Relaxed structures: amorphous SiO2/HfO2 with an oxide layer of 75% Cs and 25% Na

Each slab has the added oxide between SiO2 below and HfO2 above. Learned potentials melted, quenched and relaxed it. DFT then relaxed only its middle, for up to 12 steps.

A slab (Cs6Hf24Na2O100Si24), relaxed in r2SCAN:
156
Lattice="10.5 0 0 0 10.5 0 0 0 30" pbc="T T F"
O 4.816 9.271 5.286
O 5.303 1.534 5.412
O 2.946 6.941 5.509
O 7.318 10.379 5.497
O 1.127 8.597 5.6
O 5.71 4.229 5.713
Si 5.718 0.02 5.859
O 1.994 0.681 5.929
O 5.503 6.865 5.994
Si 4.252 7.87 6.002
O 0.053 6.23 6.076
O 7.854 5.862 6.212
Si 1.434 7.113 6.195
O 9.991 10.393 6.203
Si 5.011 2.874 6.294
O 3.381 3.003 6.26
O 0.699 2.908 6.369
Si 1.025 9.971 6.428
Si 8.499 0.38 6.509
O 8.59 2.023 6.487
Si 6.28 5.552 6.5
Si 2.096 2.129 6.685
Si 9.253 5.872 7.044
Si 9.8 2.844 7.216
O 5.594 0.103 7.483
O 3.852 8.416 7.468
O 9.397 4.352 7.583
O 5.571 2.79 7.839
O 1.685 7.072 7.814
O 1.512 9.627 7.958
O 8.112 10.235 7.952
O 6.005 5.307 8.101
O 2.183 1.842 8.29
O 9.069 6.907 8.307
Si 2.499 8.381 8.35
O 10.091 1.973 8.553
Si 6.66 10.375 8.664
Si 5.738 3.947 8.977
O 7.323 1.14 9.593
Si 8.999 1.357 9.713
O 6.244 9.18 9.665
O 7.119 3.761 9.757
Si 2.091 2.153 9.901
Si 9.213 6.871 9.898
O 2.725 8.295 9.926
O 4.599 4.273 10.049
O 0.193 7.398 10.121
O 1.539 3.678 10.28
O 9.606 0.018 10.398
O 9.145 5.333 10.445
O 3.599 2.028 10.573
O 1.381 0.984 10.748
O 8.206 7.787 10.724
O 9.069 2.58 10.826
Si 8.294 4.01 10.804
Si 1.539 7.727 10.898
Si 6.795 8.555 11.137
Si 4.203 3.335 11.32
Si 0.329 0.006 11.53
O 2.049 6.296 11.46
Si 1.661 4.669 11.642
O 5.892 7.325 11.74
O 1.117 9.028 11.802
Na 7.412 1.302 12.186
O 5.479 2.891 12.207
O 3.099 4.072 12.239
O 6.928 9.711 12.201
O 7.733 4.261 12.292
O 0.492 4.635 12.694
O 10.312 0.484 12.929
Na 9.114 5.975 12.945
Si 6.428 3.83 13.233
Cs 3.904 10.275 13.173
O 5.588 5.199 13.445
Si 5.934 6.86 13.351
O 7.402 7.018 14.001
O 4.747 7.573 14.154
O 6.952 2.912 14.39
Cs 8.62 9.492 14.515
Cs 10.279 2.694 14.595
Cs 2.86 5.434 14.854
O 2.615 2.502 15.647
Cs 5.831 7.889 16.544
Cs 7.267 4.044 17.101
O 3.787 10.395 17.058
Hf 3.116 1.788 17.258
O 4.678 2.699 18.276
O 9.531 3.139 18.573
O 2.074 3.193 18.616
O 9.484 5.865 18.642
O 1.915 0.642 18.721
O 5.263 5.621 18.659
O 9.135 8.578 18.731
O 9.116 0.549 18.801
O 2.131 5.717 18.793
O 1.939 8.581 18.761
O 5.675 0.098 18.893
Hf 3.623 9.784 18.949
Hf 0.356 4.487 19.144
Hf 3.744 4.424 19.164
Hf 7.505 9.861 19.223
Hf 0.273 9.681 19.254
O 4.098 8.071 19.933
O 7.05 8.082 19.944
O 7.157 2.791 20.04
Hf 5.498 1.799 20.202
Hf 9.053 2.062 20.184
Hf 9.053 6.981 20.175
Hf 5.651 6.686 20.323
Hf 2.095 7.118 20.263
Hf 2.001 1.918 20.391
O 3.832 3.018 20.646
O 0.304 8.225 20.615
O 3.703 0.44 20.666
O 0.372 3.095 20.687
O 7.425 0.399 20.837
O 0.365 0.508 20.784
O 0.377 5.745 20.785
O 3.779 5.688 20.823
O 7.41 5.751 20.81
O 2.089 1.643 22.429
O 5.584 1.64 22.43
O 9.089 1.639 22.435
O 2.091 6.893 22.437
O 5.586 6.889 22.439
O 9.086 6.889 22.439
O 2.083 4.366 22.631
O 5.585 4.365 22.631
O 9.089 4.362 22.63
O 2.085 9.617 22.634
O 5.587 9.612 22.629
O 9.086 9.613 22.626
Hf 0.335 0.229 22.916
Hf 3.837 0.227 22.917
Hf 7.336 0.228 22.916
Hf 0.336 5.478 22.924
Hf 3.835 5.479 22.924
Hf 7.338 5.479 22.922
Hf 2.086 2.89 24.016
Hf 5.584 2.892 24.014
Hf 9.086 2.893 24.017
Hf 2.086 8.143 24.021
Hf 5.587 8.141 24.021
Hf 9.086 8.145 24.018
O 0.344 1.597 24.389
O 3.838 1.597 24.388
O 7.329 1.6 24.386
O 0.334 4.037 24.449
O 3.832 4.037 24.445
O 7.338 4.039 24.441
O 0.342 6.85 24.393
O 3.836 6.846 24.398
O 7.338 6.849 24.395
O 0.332 9.29 24.443
O 3.837 9.287 24.442
O 7.337 9.29 24.442

A slab (Cs6Hf24Na2O100Si24), relaxed in r2SCAN:
156
Lattice="10.5 0 0 0 10.5 0 0 0 30" pbc="T T F"
O 3.835 1.949 5.309
O 5.42 7.312 5.308
O 4.566 9.791 5.391
O 7.179 9.641 5.47
O 4.214 4.76 5.556
O 2.009 0.063 5.743
O 2.869 7.014 5.847
O 0.617 8.298 5.8
O 9.753 10.49 5.801
O 0.619 5.64 5.935
Si 5.799 8.831 5.874
Si 3.579 0.453 5.952
Si 4.319 6.324 6.052
O 7.817 1.751 6.159
Si 3.627 3.347 6.155
Si 8.202 0.136 6.282
O 2.006 3.444 6.333
Si 0.658 9.84 6.297
O 9.778 3.491 6.443
Si 1.352 7.005 6.396
Si 0.667 4.243 6.766
Si 8.435 2.931 7.143
O 3.978 0.544 7.53
O 5.976 8.555 7.467
O 4.425 3.103 7.551
O 7.401 4.099 7.666
O 4.625 6.351 7.654
O 0.725 9.852 7.906
O 8.092 10.269 7.876
O 1.272 7.04 8.029
Si 4.677 1.736 8.389
O 0.771 4.534 8.364
O 8.822 2.155 8.51
Si 5.634 7.336 8.48
O 6.238 1.427 8.713
Si 7.788 0.97 8.924
O 6.863 6.361 8.93
Si 7.043 4.755 9.113
Si 1.169 5.882 9.147
O 2.905 9.415 9.31
Si 1.385 10.002 9.365
O 1.374 1.103 9.598
O 3.935 1.834 9.789
O 5.741 4.09 9.866
O 2.567 5.634 9.943
O 4.984 7.911 9.866
O 8.262 4.559 10.153
O 0.064 6.201 10.279
O 8.182 0.659 10.46
Si 3.819 8.857 10.519
O 0.718 9.326 10.683
O 1.689 3.372 10.835
Si 1.396 1.808 11.049
O 4.64 10.145 11.201
Si 4.18 1.208 11.252
Si 2.485 4.697 11.271
Si 5.407 3.84 11.451
O 2.845 8.151 11.598
O 0.025 1.49 11.787
Si 8.185 4.309 11.757
Si 8.893 1.217 11.904
O 2.711 1.31 11.931
O 5.287 2.246 11.872
O 3.975 4.487 11.855
Si 0.118 6.108 11.907
O 8.423 2.787 12.108
Cs 7.542 8.409 12.142
O 6.628 4.584 12.245
Si 1.347 8.767 12.155
O 1.484 5.346 12.373
O 9.248 5.361 12.42
O 0.208 7.586 12.489
O 8.444 0.279 13.054
O 1.522 9.63 13.419
Cs 1.413 1.526 14.833
Cs 5.817 1.204 14.907
Cs 9.492 8.191 15.702
Cs 9.168 4.444 15.94
Cs 3.844 4.965 15.877
Na 2.261 8.467 15.982
O 6.847 3.056 16.532
O 1.431 6.466 16.481
O 0.901 10.114 16.616
O 7.094 10.131 16.587
Na 9.107 0.521 16.897
O 2.547 8.39 18.249
O 2.564 1.405 18.311
O 2.571 4.582 18.316
O 5.246 8.146 18.344
O 5.505 1.276 18.401
O 10.46 1.494 18.376
Hf 6.477 3.224 18.413
O 0.047 4.693 18.416
O 5.247 4.917 18.357
O 7.794 4.999 18.36
Hf 1.348 6.508 18.438
O 7.793 8.064 18.363
O 0.023 8.2 18.406
Hf 6.487 9.83 18.373
Hf 1.333 10.049 18.542
Hf 1.4 3.024 18.905
Hf 6.589 6.543 18.937
O 8.141 10.28 19.468
O 8.085 2.854 19.624
Hf 4.031 1.27 19.878
Hf 3.901 4.772 19.933
Hf 9.188 4.82 19.904
Hf 9.209 8.247 19.872
Hf 3.87 8.325 19.88
Hf 9.299 1.31 19.995
O 2.799 6.531 19.956
O 2.822 10.093 20.08
O 2.787 3.002 20.325
O 5.303 3.097 20.31
O 0.017 6.499 20.31
O 0.053 10.031 20.323
O 5.33 9.985 20.329
O 5.268 6.523 20.44
O 8.017 6.539 20.363
O 0.038 3.072 20.455
O 4.146 1.294 22.043
O 9.4 1.278 22.044
O 4.149 4.784 22.043
O 9.404 4.782 22.045
O 4.147 8.282 22.035
O 9.397 8.287 22.038
O 1.424 1.288 22.242
O 6.674 1.288 22.237
O 1.427 4.785 22.238
O 6.679 4.782 22.232
O 1.424 8.287 22.23
O 6.671 8.284 22.242
Hf 0.311 3.037 22.53
Hf 5.558 3.037 22.527
Hf 0.312 6.537 22.522
Hf 5.561 6.531 22.524
Hf 0.309 10.036 22.524
Hf 5.562 10.036 22.524
Hf 2.895 1.288 23.628
Hf 8.146 1.283 23.626
Hf 2.897 4.787 23.628
Hf 8.145 4.782 23.625
Hf 2.895 8.286 23.619
Hf 8.148 8.283 23.623
O 4.189 3.039 24.002
O 9.438 3.032 24
O 1.748 6.54 24.049
O 4.189 6.537 23.995
O 9.439 6.538 23.992
O 1.748 10.035 24.05
O 4.188 10.038 23.991
O 9.438 10.031 23.998
O 1.748 3.039 24.059
O 6.997 3.037 24.054
O 6.998 6.529 24.051
O 6.999 10.037 24.051

A slab (Cs6Hf24Na2O100Si24), relaxed in r2SCAN:
156
Lattice="10.5 0 0 0 10.5 0 0 0 30" pbc="T T F"
O 3.696 0.195 5.336
O 1.957 2.213 5.374
O 0.95 10.071 5.423
O 6.264 9.827 5.536
O 7.103 7.134 5.709
O 8.821 9.131 5.719
Si 2.177 0.62 5.796
O 6.562 4.452 5.804
O 9.173 5.46 5.8
O 1.336 4.87 5.89
O 3.919 3.954 6.148
O 0.394 7.495 6.051
Si 5.102 0.3 6.192
Si 2.313 3.588 6.24
Si 7.601 5.665 6.246
Si 7.304 8.705 6.164
Si 10.387 9.056 6.207
O 5.554 1.892 6.312
Si 0.138 5.901 6.401
Si 5.445 3.518 6.606
O 2.238 0.575 7.404
O 10.259 9.547 7.749
O 4.855 10.169 7.677
O 2.057 3.175 7.787
O 6.982 8.707 7.777
O 7.612 5.646 7.869
O 0.058 5.784 8.015
O 5.776 3.847 8.196
Si 1.889 1.726 8.472
O 2.063 7.103 8.513
Si 5.565 8.991 8.542
O 4.657 7.613 8.582
O 0.335 1.472 8.868
Si 6.919 4.729 9
Si 10.296 10.442 9.078
Si 0.732 6.535 9.248
Si 3.27 7.733 9.344
O 3.079 9.314 9.374
O 8.771 0.077 9.676
O 2.776 1.422 9.808
O 7.951 3.764 9.813
O 10.35 7.767 9.873
O 5.8 9.289 10.076
O 6.055 5.502 10.155
O 1.227 5.51 10.416
O 0.949 10.126 10.367
Si 2.616 10.413 10.423
O 3.248 7.11 10.841
Si 8.188 0.244 11.22
O 3.674 4.557 11.166
Si 7.707 3.284 11.366
Si 5.276 4.807 11.427
Si 2.55 5.723 11.369
Si 9.807 8.079 11.403
O 8.772 6.834 11.534
O 8.439 1.838 11.594
O 6.085 3.382 11.64
Si 5.39 9.619 11.603
O 3.81 10.24 11.607
O 6.657 0.158 11.825
O 9.024 9.467 11.842
O 8.357 4.348 12.402
O 0.533 7.936 12.437
O 5.593 8.392 12.617
O 5.311 5.775 12.702
Si 8.611 5.892 12.84
O 2.048 5.837 12.893
O 10.02 5.838 13.633
Si 0.882 6.804 13.598
Si 5.852 7.046 13.607
O 7.476 6.629 13.722
Cs 0.804 2.627 13.81
O 5.295 7.272 15.04
O 1.204 7.381 14.995
O 0.256 0.644 15.502
Cs 9.091 9.03 15.472
Cs 3.139 9.473 15.832
Cs 3.134 5.158 16.051
Cs 6.757 1.462 16.297
Cs 9.515 5.522 16.653
O 5.499 3.917 16.873
Na 6.243 6.144 17.015
O 1.706 2.732 17.235
Hf 0.203 1.469 17.291
O 9.122 2.665 17.268
O 0.144 10.087 18.552
O 7.339 4.757 18.735
O 7.454 7.381 18.741
O 3.233 10.055 18.701
O 7.568 10.076 18.677
Hf 5.394 3.664 18.777
O 3.526 4.73 18.765
O 3.385 7.388 18.808
O 0.161 4.61 18.923
O 0.132 7.452 18.884
Na 5.395 8.79 19.131
O 0.17 2.157 19.256
O 3.916 2.281 19.296
O 6.905 2.28 19.264
Hf 1.987 3.427 19.277
Hf 8.831 3.414 19.299
Hf 1.864 8.634 19.294
Hf 8.934 8.657 19.291
Hf 3.517 0.661 20.372
Hf 7.289 0.662 20.38
Hf 3.691 6.097 20.375
Hf 7.149 6.095 20.379
O 5.433 4.871 20.462
Hf 0.165 5.966 20.46
O 5.407 0.139 20.624
Hf 0.161 0.697 20.581
O 1.931 4.884 20.726
O 8.895 4.878 20.745
O 1.781 9.995 20.794
O 9.014 10.005 20.797
O 1.939 2.08 20.925
O 8.864 2.079 20.924
O 5.422 7.34 20.9
O 1.88 7.391 20.916
O 8.907 7.401 20.909
O 0.152 0.982 22.585
O 3.649 0.982 22.584
O 7.153 0.982 22.584
O 0.153 6.231 22.583
O 3.656 6.233 22.584
O 7.158 6.232 22.581
O 0.156 3.51 22.782
O 3.657 3.51 22.784
O 7.159 3.511 22.781
O 0.156 8.76 22.778
O 3.656 8.761 22.778
O 7.155 8.76 22.776
Hf 1.905 2.398 23.07
Hf 5.409 2.4 23.069
Hf 8.906 2.398 23.07
Hf 1.906 7.649 23.066
Hf 5.405 7.649 23.064
Hf 8.906 7.648 23.063
Hf 0.156 4.984 24.17
Hf 3.657 4.984 24.171
Hf 7.159 4.987 24.168
Hf 0.154 10.235 24.169
Hf 3.655 10.236 24.169
Hf 7.154 10.233 24.168
O 1.903 1.03 24.543
O 5.403 1.031 24.54
O 8.904 1.031 24.545
O 1.907 6.279 24.539
O 5.409 6.28 24.538
O 8.906 6.283 24.541
O 1.906 3.838 24.598
O 5.41 3.84 24.595
O 8.907 3.841 24.595
O 1.905 9.089 24.591
O 5.406 9.088 24.591
O 8.903 9.09 24.588

A slab (Cs6Hf24Na2O100Si24), relaxed in r2SCAN:
156
Lattice="10.5 0 0 0 10.5 0 0 0 30" pbc="T T F"
O 6.327 1.685 5.34
O 8.274 3.358 5.259
O 5.627 4.313 5.574
O 10.084 5.055 5.668
O 4.597 10.316 5.7
O 1.891 0.118 5.799
Si 6.782 3.162 5.831
O 0.167 2.249 5.973
Si 9.652 3.538 6.115
O 1.067 7.062 6.121
O 9.02 7.674 6.14
O 9.786 10.264 6.1
O 7.184 9.766 6.203
Si 5.993 0.391 6.268
O 3.271 8.268 6.34
O 3.303 5.57 6.416
Si 3.222 9.884 6.421
Si 0.534 0.724 6.503
Si 10.114 6.482 6.479
Si 8.67 9.215 6.631
Si 4.653 4.762 6.84
Si 2.508 6.942 6.833
O 6.888 3.154 7.459
O 4.352 3.371 7.677
O 9.363 3.619 7.698
O 5.704 0.952 7.792
O 5.41 5.811 7.806
O 3.261 10.345 7.973
O 0.81 0.624 8.132
O 9.987 6.098 8.071
Si 5.638 2.513 8.265
O 8.748 9.251 8.253
O 2.224 7.022 8.425
Si 9.175 4.836 8.737
O 6.569 7.898 8.75
Si 2.168 0.381 9.022
O 7.698 5.417 9.001
Si 6.348 6.304 9.006
Si 7.639 8.894 9.368
O 2.657 1.791 9.691
O 5.846 2.655 9.824
Si 2.174 6.793 10.027
O 7.068 10.255 10.012
O 9.833 4.274 10.091
O 1.875 5.196 10.215
Na 10.18 9.642 10.231
O 1.936 9.907 10.287
O 5.673 6.141 10.455
O 3.523 7.295 10.647
O 8.47 8.148 10.551
O 0.86 7.434 10.859
Si 0.66 4.477 10.993
Si 2.663 2.276 11.257
O 5.322 8.84 11.31
Si 5.6 2.57 11.435
O 1.277 3.098 11.539
Si 4.997 7.236 11.515
Si 6.311 10.089 11.469
O 4.022 3.067 11.627
O 5.582 0.948 11.833
Si 1.85 10.085 12.001
O 0.074 5.338 12.243
Si 8.027 8.076 12.154
O 2.56 1.034 12.266
O 6.652 3.299 12.327
Si 0.349 6.962 12.357
O 6.785 7.109 12.405
O 0.323 10.011 12.352
O 7.525 9.624 12.513
Na 7.894 5.063 12.656
O 2.867 9.11 12.8
O 9.414 7.565 12.855
O 4.255 6.863 12.951
O 1.522 7.036 13.449
Si 3.022 7.732 13.669
Cs 8.957 1.716 13.955
Cs 5.04 4.178 14.605
O 7.801 5.157 14.978
O 3.349 7.829 15.194
Cs 6.311 7.771 15.395
Cs 1.69 4.993 15.895
Cs 2.996 0.091 16.063
O 6.694 2.902 16.648
O 9.817 3.324 16.623
Hf 8.067 4.337 16.676
Cs 10.067 7.83 17.01
O 7.661 5.935 17.947
O 1.642 6.458 18.23
O 4.576 1.279 18.337
O 1.387 1.374 18.311
O 7.883 8.934 18.279
O 1.743 9.204 18.251
O 4.573 3.794 18.414
O 4.757 6.498 18.365
O 4.821 8.99 18.397
O 1.424 3.854 18.473
Hf 6.234 2.558 18.626
Hf 10.23 2.676 18.553
O 8.229 3.422 18.689
Hf 6.435 7.619 18.843
Hf 3.072 7.704 18.814
Hf 2.989 2.483 18.985
O 9.674 0.873 19.276
O 6.678 0.89 19.688
O 9.887 6.158 19.804
Hf 1.234 10.292 19.797
Hf 1.214 5.318 19.907
Hf 8.305 10.05 19.902
Hf 4.771 10.355 19.9
Hf 4.718 5.15 19.982
Hf 8.267 5.078 19.958
O 2.987 0.983 20.291
O 3.032 6.332 20.331
O 6.556 6.257 20.296
O 6.339 3.708 20.352
O 10.114 3.679 20.365
O 6.449 8.942 20.44
O 3.048 9.001 20.412
O 10.079 9.117 20.408
O 3.048 3.796 20.481
O 1.265 4.91 22.066
O 4.767 4.914 22.068
O 8.258 4.914 22.068
O 1.265 10.158 22.061
O 4.766 10.162 22.063
O 8.257 10.163 22.063
O 1.269 2.383 22.257
O 4.77 2.385 22.263
O 8.268 2.387 22.261
O 1.268 7.633 22.259
O 4.768 7.635 22.263
O 8.267 7.635 22.261
Hf 3.019 3.499 22.548
Hf 10.019 3.498 22.549
Hf 3.02 8.748 22.546
Hf 10.018 8.747 22.545
Hf 6.517 8.752 22.549
Hf 6.518 3.503 22.552
Hf 1.268 0.911 23.644
Hf 4.769 0.912 23.648
Hf 8.267 0.913 23.647
Hf 1.268 6.162 23.649
Hf 4.769 6.163 23.653
Hf 8.266 6.164 23.652
O 3.018 4.868 24.022
O 6.516 4.87 24.03
O 10.017 4.868 24.02
O 3.017 10.117 24.017
O 6.516 10.119 24.024
O 10.016 10.117 24.014
O 3.018 2.058 24.075
O 6.519 2.06 24.075
O 10.02 2.059 24.074
O 3.017 7.31 24.076
O 6.519 7.311 24.077
O 10.019 7.31 24.075

A slab (Cs6Hf24Na2O100Si24), relaxed in r2SCAN:
156
Lattice="10.5 0 0 0 10.5 0 0 0 30" pbc="T T F"
O 8.019 7.15 5.227
O 6.321 9.27 5.333
O 5.318 6.712 5.479
O 4.869 4.063 5.62
O 8.17 0.663 5.683
Si 6.573 7.713 5.805
O 5.598 1.404 5.854
O 0.346 6.641 5.874
O 3.066 2.214 6.032
Si 6.651 0.181 6.119
O 2.818 5.676 6.126
Si 4.449 5.534 6.22
O 0.367 1.914 6.271
Si 9.285 6.987 6.266
Si 4.62 2.615 6.352
Si 9.27 1.555 6.548
O 8.524 3.012 6.452
O 1.88 10.378 6.598
Si 1.857 1.486 6.83
Si 1.638 6.504 6.876
O 9.398 8.479 6.918
O 8.886 5.684 7.148
O 2.342 7.92 7.196
O 6.735 7.722 7.425
Si 8.494 4.187 7.564
O 6.513 10.289 7.717
O 4.791 5.529 7.815
Si 1.972 9.331 7.831
O 9.37 0.597 7.871
O 4.869 2.918 7.954
Si 9.541 9.507 8.174
O 7.057 4.287 8.265
O 1.124 5.967 8.343
O 2.27 1.735 8.417
Si 6.81 8.898 8.535
O 9.59 3.572 8.592
Si 5.484 4.293 8.609
O 0.569 9.319 8.667
O 3.149 9.835 8.823
O 8.355 9.048 9.159
Si 2.989 0.777 9.56
O 5.888 8.651 9.773
Si 0.968 5.56 9.917
O 4.457 1.219 10.097
O 5.096 4.547 10.14
Si 9.745 3.977 10.167
O 0.916 3.906 10.257
O 9.844 5.655 10.266
O 2.04 0.833 10.886
O 2.093 6.147 10.894
O 8.683 3.28 11.123
Na 9.449 8.717 11.135
Na 2.929 3.328 11.152
Si 6.135 8.49 11.404
Si 5.365 5.38 11.542
Si 5.13 0.947 11.595
O 5.437 6.98 11.559
O 6.41 1.933 11.698
O 5.327 9.866 11.889
O 7.551 8.444 12.034
O 6.638 4.603 12.158
Si 7.44 3.12 12.272
O 3.988 5.076 12.361
O 0.421 8.04 12.406
Si 2.36 0.886 12.522
Si 2.567 5.921 12.476
O 3.914 1.428 12.585
O 1.447 2.116 13.095
O 1.633 4.762 13.132
O 2.15 9.965 13.191
O 2.763 7.297 13.263
Si 1.486 8.416 13.498
O 7.944 2.926 13.725
Cs 8.842 6.417 13.809
Si 1.696 3.432 14.147
O 3.056 3.101 14.922
Cs 9.959 0.336 15.022
O 1.057 8.427 15.016
O 0.649 3.626 15.323
Cs 5.472 4.526 15.271
Cs 3.805 8.524 16.264
Cs 8.629 3.279 16.593
O 7.256 6.479 16.724
Hf 2.228 3.226 16.918
O 3.298 5.062 16.947
Cs 0.063 6.589 17.173
O 0.698 1.804 17.452
O 3.531 1.841 17.471
Hf 6.907 6.214 18.542
O 1.774 4.285 18.675
O 5.5 4.652 18.713
O 5.038 7.192 18.736
O 2.241 7.255 18.695
O 8.598 5.082 18.809
Hf 3.498 5.744 18.801
O 1.872 9.932 18.798
O 5.35 9.978 18.758
O 8.808 10.45 18.934
Hf 3.567 0.669 19.078
Hf 0.337 0.851 19.153
Hf 6.873 0.695 19.416
O 7.415 2.584 19.792
O 7.3 7.783 19.907
O 2.117 1.702 20.036
O 5.075 1.746 19.957
O 10.228 2.554 20.035
O 10.448 7.734 20.09
Hf 1.884 8.436 20.293
Hf 5.518 3.63 20.412
Hf 8.843 4.008 20.401
Hf 5.172 8.462 20.369
Hf 1.569 3.564 20.481
Hf 8.959 8.879 20.461
O 3.577 4.48 20.671
O 3.585 7.352 20.831
O 3.638 9.892 20.809
O 0.091 10.17 20.932
O 0.101 4.889 21.003
O 7.028 4.889 20.997
O 7.038 10.133 20.981
O 1.832 3.621 22.583
O 5.328 3.622 22.585
O 8.837 3.625 22.585
O 1.828 8.872 22.578
O 5.337 8.873 22.579
O 8.832 8.874 22.578
O 1.836 0.9 22.766
O 5.331 0.901 22.771
O 8.834 0.9 22.771
O 1.833 6.146 22.776
O 5.332 6.149 22.773
O 8.831 6.149 22.774
Hf 0.082 5.03 23.068
Hf 3.582 5.03 23.068
Hf 7.081 5.033 23.065
Hf 0.084 10.281 23.058
Hf 3.582 10.283 23.057
Hf 7.082 10.284 23.059
Hf 1.835 2.365 24.164
Hf 5.332 2.366 24.166
Hf 8.835 2.366 24.164
Hf 1.832 7.616 24.163
Hf 5.333 7.617 24.162
Hf 8.832 7.62 24.163
O 0.087 3.659 24.542
O 3.578 3.656 24.542
O 7.083 3.659 24.536
O 0.081 8.91 24.533
O 3.58 8.907 24.525
O 7.084 8.912 24.534
O 0.086 1.216 24.585
O 3.582 1.213 24.591
O 7.082 1.219 24.587
O 0.081 6.469 24.591
O 3.585 6.466 24.594
O 7.081 6.47 24.591

A slab (Cs6Hf24Na2O100Si24), relaxed in r2SCAN:
156
Lattice="10.5 0 0 0 10.5 0 0 0 30" pbc="T T F"
O 5.676 0.878 5.191
O 5.989 3.707 5.323
O 4.788 8.552 5.407
O 7.83 5.786 5.598
O 5.156 6.067 5.953
O -0.001 6.681 6.046
Si 5.198 10.013 6.01
Si 5.959 2.256 6.073
Si 6.423 5.077 6.099
O 2.629 6.923 6.085
Si 4.192 7.309 6.313
O 8.448 8.192 6.446
O 2.158 2.069 6.467
O 1.403 4.589 6.462
Si 8.938 6.659 6.453
O 8.978 0.225 6.681
O 7.445 2.252 6.696
O 3.774 10.405 6.679
Si 1.363 6.176 6.786
O 10.113 2.678 6.989
O 6.44 9.789 7.031
Si 1.163 3.161 7.149
O 4.737 2.256 7.173
Si 8.029 9.513 7.239
Si 3.377 1.341 7.263
Si 8.837 1.728 7.294
O 6.666 4.734 7.693
O 4.245 7.67 7.91
O 8.926 6.031 7.964
O 1.363 6.406 8.413
O 6.693 7.176 8.534
Si 7.486 5.762 8.647
O 1.645 3.34 8.705
O 2.813 1.052 8.76
O 8.263 9.516 8.849
O 8.643 1.626 8.901
Si 5.213 7.354 9.151
Si 8.882 0.242 9.71
Si 2.353 2.327 9.722
O 4.835 5.963 9.944
O 7.904 4.983 10.031
Si 1.087 6.523 9.975
O 10.435 10.29 9.954
O 3.47 3.205 10.545
O 10.141 6.091 10.481
O 1.282 8.055 10.531
O 5.058 8.193 10.532
O 2.14 5.545 10.623
O 1.329 1.848 10.87
Si 9.122 5.026 11.124
Si 0.299 9.196 11.102
O 8.169 0.398 11.154
O 9.907 3.592 11.357
Si 2.97 4.49 11.481
Si 4.981 6.637 11.544
O 9.359 8.619 11.642
Cs 4.148 0.07 11.855
O 6.483 6.15 11.895
Si 0.658 2.803 12.024
O 4.027 5.389 12.266
Si 8.344 9.73 12.288
O 0.985 9.9 12.409
O 1.856 3.817 12.511
O 8.749 5.497 12.631
O 6.87 9.255 12.613
O 4.759 7.673 12.936
O 0.271 1.833 13.255
Si 7.233 5.735 13.271
O 9.126 10.336 13.58
Si 0.243 0.231 13.671
Si 6.074 8.293 13.692
O 7.165 7.166 14.141
O 6.766 4.579 14.209
Cs 1.717 7.306 14.382
Cs 6.91 1.867 14.735
O 5.604 9.29 14.832
O 0.852 10.33 15.052
Cs 4.701 5.22 16.398
Cs 8.749 5.666 16.495
Na 9.562 9.535 16.566
O 4.852 0.849 16.876
Na 2.319 9.428 16.916
Hf 5.727 9.546 16.853
Cs 0.615 2.286 17.082
O 0.607 7.749 17.084
O 7.5 8.556 17.109
O 8.201 1.775 17.194
O 4.406 8.165 17.244
O 2.546 0.522 18.421
Hf 4.039 1.785 18.541
O 2.969 3.491 18.542
O 6.404 4.26 18.501
O 9.432 3.875 18.74
Hf 7.746 2.682 18.802
O 9.568 9.344 18.859
O 5.952 9.491 18.946
Hf 0.563 7.752 19.013
Hf 7.785 8.219 19.104
O 5.948 1.78 19.197
O 2.469 8.51 19.163
Hf 4.409 7.875 19.307
O 9.155 6.751 19.45
O 1.086 5.905 19.642
O 6.316 6.911 19.648
O 3.967 5.992 19.701
Hf 2.573 4.551 20.213
O 0.783 1.017 20.339
O 8.05 1.228 20.301
Hf 9.742 4.934 20.324
Hf 5.927 4.992 20.277
Hf 2.376 10.286 20.338
O 4.067 0.967 20.443
Hf 9.652 0.019 20.522
Hf 6.068 0.265 20.521
O 7.773 4.126 20.828
O 0.807 3.777 20.936
O 4.378 3.797 20.913
O 0.679 8.968 20.905
O 4.358 9.02 20.932
O 7.74 9.209 20.88
O 2.543 5.02 22.541
O 6.041 5.023 22.541
O 9.534 5.024 22.542
O 2.542 10.27 22.542
O 6.042 10.274 22.542
O 9.535 10.275 22.543
O 2.547 2.494 22.733
O 6.047 2.497 22.739
O 9.546 2.499 22.739
O 2.548 7.745 22.734
O 6.048 7.748 22.739
O 9.546 7.749 22.739
Hf 0.797 3.611 23.025
Hf 4.297 3.612 23.026
Hf 7.795 3.614 23.028
Hf 0.797 8.861 23.026
Hf 4.298 8.861 23.027
Hf 7.796 8.864 23.03
Hf 2.547 1.025 24.125
Hf 6.047 1.026 24.128
Hf 9.546 1.028 24.128
Hf 2.547 6.274 24.124
Hf 6.047 6.275 24.127
Hf 9.546 6.277 24.127
O 0.793 4.982 24.493
O 4.296 4.981 24.497
O 7.792 4.984 24.5
O 0.793 10.232 24.495
O 4.297 10.232 24.498
O 7.792 10.235 24.503
O 0.799 2.173 24.552
O 4.295 2.173 24.552
O 7.798 2.176 24.554
O 0.799 7.423 24.551
O 4.296 7.423 24.553
O 7.798 7.426 24.555
